Relaxed crystal structures

Zr3Be4Te (P-6m2), relaxed in r2SCAN:
{"group": "P-6m2", "cell": {"a": 3.814, "c": 10.356}, "sites": [["Zr", "1a", 0, 0, 0], ["Zr", "2g", 0, 0, 0.3121], ["Be", "2h", "1/3", "2/3", 0.1419], ["Be", "2i", "2/3", "1/3", 0.1631], ["Te", "1d", "1/3", "2/3", 0.5]]}

Zr5Ti4Be12Te3 (P-62m), relaxed in r2SCAN:
{"group": "P-62m", "cell": {"a": 6.553, "c": 9.836}, "sites": [["Zr", "1a", 0, 0, 0], ["Ti", "2c", "1/3", "2/3", 0], ["Ti", "2e", 0, 0, 0.3018], ["Zr", "4h", "1/3", "2/3", 0.3085], ["Be", "6i", 0.3388, 0, 0.1313], ["Be", "6i", 0.6643, 0, 0.1455], ["Te", "3g", 0.3193, 0, 0.5]]}

Zr9Be8Si4Te3 (P-62m), relaxed in r2SCAN:
{"group": "P-62m", "cell": {"a": 6.443, "c": 11.141}, "sites": [["Zr", "3f", 0.6688, 0, 0], ["Zr", "6i", 0.6722, 0, 0.3169], ["Be", "6i", 0.3243, 0, 0.159], ["Be", "2e", 0, 0, 0.1651], ["Si", "4h", "1/3", "2/3", 0.1628], ["Te", "3g", 0.3355, 0, 0.5]]}

Zr3Be4Si2 (P-62m), relaxed in r2SCAN:
{"group": "P-62m", "cell": {"a": 6.455, "c": 3.552}, "sites": [["Zr", "3f", 0.6695, 0, 0], ["Be", "3g", 0.3256, 0, 0.5], ["Be", "1b", 0, 0, 0.5], ["Si", "2d", "1/3", "2/3", 0.5]]}

Ti9Be8Si4Te3 (P-62m), relaxed in r2SCAN:
{"group": "P-62m", "cell": {"a": 6.315, "c": 10.028}, "sites": [["Ti", "3f", 0.6619, 0, 0], ["Ti", "6i", 0.6749, 0, 0.3145], ["Be", "6i", 0.3219, 0, 0.1506], ["Be", "2e", 0, 0, 0.1596], ["Si", "4h", "1/3", "2/3", 0.1625], ["Te", "3g", 0.3356, 0, 0.5]]}

Sc9Be4Si8Te3 (P-62m), relaxed in r2SCAN:
{"group": "P-62m", "cell": {"a": 6.632, "c": 11.221}, "sites": [["Sc", "3f", 0.6667, 0, 0], ["Sc", "6i", 0.668, 0, 0.3256], ["Si", "6i", 0.3477, 0, 0.17], ["Si", "2e", 0, 0, 0.1609], ["Be", "4h", "1/3", "2/3", 0.1553], ["Te", "1b", 0, 0, 0.5], ["Te", "2d", "1/3", "2/3", 0.5]]}

Ti9Be4B8Te3 (P-62m), relaxed in r2SCAN:
{"group": "P-62m", "cell": {"a": 5.674, "c": 10.23}, "sites": [["Ti", "3f", 0.6794, 0, 0], ["Ti", "6i", 0.6682, 0, 0.301], ["B", "6i", 0.3183, 0, 0.1562], ["B", "2e", 0, 0, 0.1578], ["Be", "4h", "1/3", "2/3", 0.1518], ["Te", "3g", 0.3334, 0, 0.5]]}

Zr9Be8Si4Te3 (P-62m), relaxed in r2SCAN:
{"group": "P-62m", "cell": {"a": 6.449, "c": 11.146}, "sites": [["Zr", "3f", 0.67, 0, 0], ["Zr", "6i", 0.6698, 0, 0.3167], ["Be", "6i", 0.3242, 0, 0.1644], ["Be", "2e", 0, 0, 0.1593], ["Si", "4h", "1/3", "2/3", 0.1601], ["Te", "1b", 0, 0, 0.5], ["Te", "2d", "1/3", "2/3", 0.5]]}

Zr9Be8Si4Te3 (Cm), relaxed in r2SCAN:
{"group": "Cm", "cell": {"a": 6.446, "b": 11.163, "c": 11.14, "beta": 89.99}, "sites": [["Zr", "2a", 0.667, 0, 0], ["Zr", "4b", 0.6679, 0.3345, 0.0001], ["Zr", "2a", 0.6718, 0, 0.3166], ["Zr", "4b", 0.6656, 0.336, 0.3167], ["Zr", "2a", 0.666, 0, 0.6834], ["Zr", "4b", 0.6681, 0.3347, 0.6832], ["Be", "2a", 0.0007, 0, 0.1649], ["Si", "4b", 0.0011, 0.3331, 0.1616], ["Be", "2a", 0.3254, 0, 0.1586], ["Be", "4b", 0.3389, 0.338, 0.1606], ["Be", "2a", 0.3342, 0, 0.8404], ["Si", "4b", 0.3343, 0.3332, 0.8411], ["Be", "2a", 0.0106, 0, 0.8356], ["Be", "4b", 0.9961, 0.3382, 0.8341], ["Te", "2a", 0.3353, 0, 0.4999], ["Te", "4b", 0.3336, 0.3329, 0.4996]]}
